Relaxed point defects in NaTbSe4 (P4/nbm)

Each is one defect in a periodic cell, named by the atoms that it adds and removes. Nearby atoms may have rearranged, and its site needn't be the most stable one. Unless it was free, the lattice is the bulk crystal's, which may come from another functional.

Se in place of one Tb atom (Na8Se33Tb7, charge -2, atomic moments summing to 0.7 μB), loosely relaxed in r2SCAN:
48
Lattice="6.2153 6.2153 -7.5804 6.2153 -6.2153 -7.5804 -6.2153 6.2153 -7.5804" pbc="T T T"
Se 6.798 5.094 -20.911
Tb 4.677 4.673 -18.909
Se 3.748 2.464 -17.211
Se 6.924 3.723 -17.189
Se 2.396 5.53 -17.188
Se 5.446 6.835 -17.068
Na 7.791 1.559 -15.164
Na 4.745 4.652 -15.207
Na 1.573 7.761 -15.159
Na 1.635 1.534 -15.084
Se 2.543 4.219 -13.35
Se 3.801 0.657 -13.194
Se 5.437 2.404 -13.165
Se 0.619 5.63 -13.179
Se 3.952 6.782 -13.168
Se -0.814 8.713 -13.163
Se 2.489 9.876 -13.173
Se 6.937 -0.639 -13.113
Se 10.17 0.67 -13.113
Se 8.69 3.69 -13.117
Se 6.933 5.391 -13.121
Se -0.45 2.367 -12.938
Se 1.268 1.637 -11.623
Tb 4.656 -1.527 -11.409
Tb 1.552 7.767 -11.389
Tb 7.781 1.537 -11.35
Tb 4.641 4.616 -11.334
Tb -1.542 4.697 -11.328
Se 3.902 -3.782 -9.624
Se 6.857 -2.349 -9.622
Se 2.483 -0.877 -9.557
Se 5.456 0.754 -9.626
Se -2.361 2.394 -9.577
Se 3.738 2.428 -9.631
Se 6.914 3.764 -9.623
Se -3.796 5.46 -9.618
Se 2.412 5.622 -9.596
Se -0.8 6.902 -9.591
Se 5.552 6.862 -9.626
Se 0.581 4.089 -9.43
Na 1.53 1.557 -7.737
Na 4.623 -1.431 -7.613
Na 4.575 4.563 -7.647
Na -1.569 4.71 -7.538
Se 3.751 0.643 -5.505
Se -0.641 2.458 -5.525
Se 2.451 3.879 -5.515
Tb 1.539 1.555 -3.817

One Na vacancy (Na15Se64Tb16, charge -1), relaxed in r2SCAN:
95
Lattice="0 12.4305 -7.5804 12.4305 0 -7.5804 -12.4305 0 -7.5804" pbc="T T T"
Se 0.679 11.705 -20.707
Tb 1.548 7.769 -18.953
Tb -1.546 10.881 -18.95
Tb 4.658 10.884 -18.95
Se -0.717 6.922 -17.206
Se -2.401 8.619 -17.207
Se 3.811 8.611 -17.201
Se -5.51 10.036 -17.204
Se 0.71 10.028 -17.199
Se -3.818 11.726 -17.201
Se 2.385 11.734 -17.216
Na -1.509 4.622 -15.161
Na 4.622 4.627 -15.161
Na -4.661 7.769 -15.162
Na 1.554 7.755 -15.162
Na -7.814 10.905 -15.161
Na -1.545 10.885 -15.163
Na 4.653 10.885 -15.162
Na 10.9 10.913 -15.162
Se -2.398 0.723 -13.1
Se 3.832 0.68 -13.126
Se -0.725 2.427 -13.126
Se 5.505 2.385 -13.101
Se -3.815 3.826 -13.117
Se 2.427 3.832 -13.125
Se -5.512 5.509 -13.117
Se 0.723 5.505 -13.101
Se 6.921 5.501 -13.119
Se -8.62 6.925 -13.122
Se -2.393 6.92 -13.119
Se 3.826 6.922 -13.116
Se 10.028 6.918 -13.116
Se -6.93 8.616 -13.119
Se -0.704 8.612 -13.123
Se 5.51 8.619 -13.116
Se 11.712 8.616 -13.118
Se -10.047 10.033 -13.1
Se -3.812 10.028 -13.117
Se 2.398 10.028 -13.125
Se 8.617 10.037 -13.119
Se -5.509 11.712 -13.118
Se 0.723 11.733 -13.11
Se 6.926 11.726 -13.123
Tb 1.554 1.554 -11.47
Tb -4.662 1.558 -11.372
Tb -7.774 4.654 -11.373
Tb -1.549 4.654 -11.369
Tb 4.654 4.656 -11.369
Tb -4.662 7.769 -11.372
Tb 1.558 7.769 -11.372
Tb 7.769 7.769 -11.371
Tb -1.548 10.884 -11.374
Tb 4.655 10.881 -11.373
Se -6.925 0.723 -9.642
Se -0.696 0.724 -9.634
Se 5.511 0.71 -9.619
Se -8.599 2.425 -9.617
Se -2.403 2.397 -9.619
Se 3.804 2.384 -9.634
Se 10.033 2.383 -9.643
Se -11.75 3.831 -9.619
Se -5.509 3.825 -9.625
Se 0.723 3.803 -9.634
Se 6.926 3.811 -9.62
Se -10.047 5.505 -9.644
Se -3.812 5.51 -9.627
Se 2.398 5.51 -9.619
Se 8.618 5.501 -9.624
Se -6.929 6.921 -9.624
Se -0.704 6.926 -9.62
Se 5.51 6.919 -9.626
Se -2.394 8.617 -9.624
Se 3.825 8.615 -9.626
Se -5.511 10.027 -9.626
Se 0.723 10.032 -9.642
Se -3.815 11.713 -9.627
Se 2.427 11.706 -9.618
Na -4.677 1.553 -7.582
Na 1.554 1.553 -7.582
Na 7.783 1.554 -7.582
Na -1.545 4.653 -7.582
Na 4.652 4.652 -7.582
Na -4.661 7.768 -7.581
Na 1.553 7.783 -7.582
Se -2.403 0.709 -5.545
Se 3.805 0.722 -5.529
Se -0.696 2.384 -5.53
Se 5.511 2.398 -5.545
Se -3.819 3.812 -5.543
Se 2.384 3.803 -5.529
Se 0.71 5.51 -5.545
Tb -4.662 1.549 -3.792
Tb -1.547 4.656 -3.793
Tb 1.554 1.553 -3.694
Se -0.724 0.681 -2.036
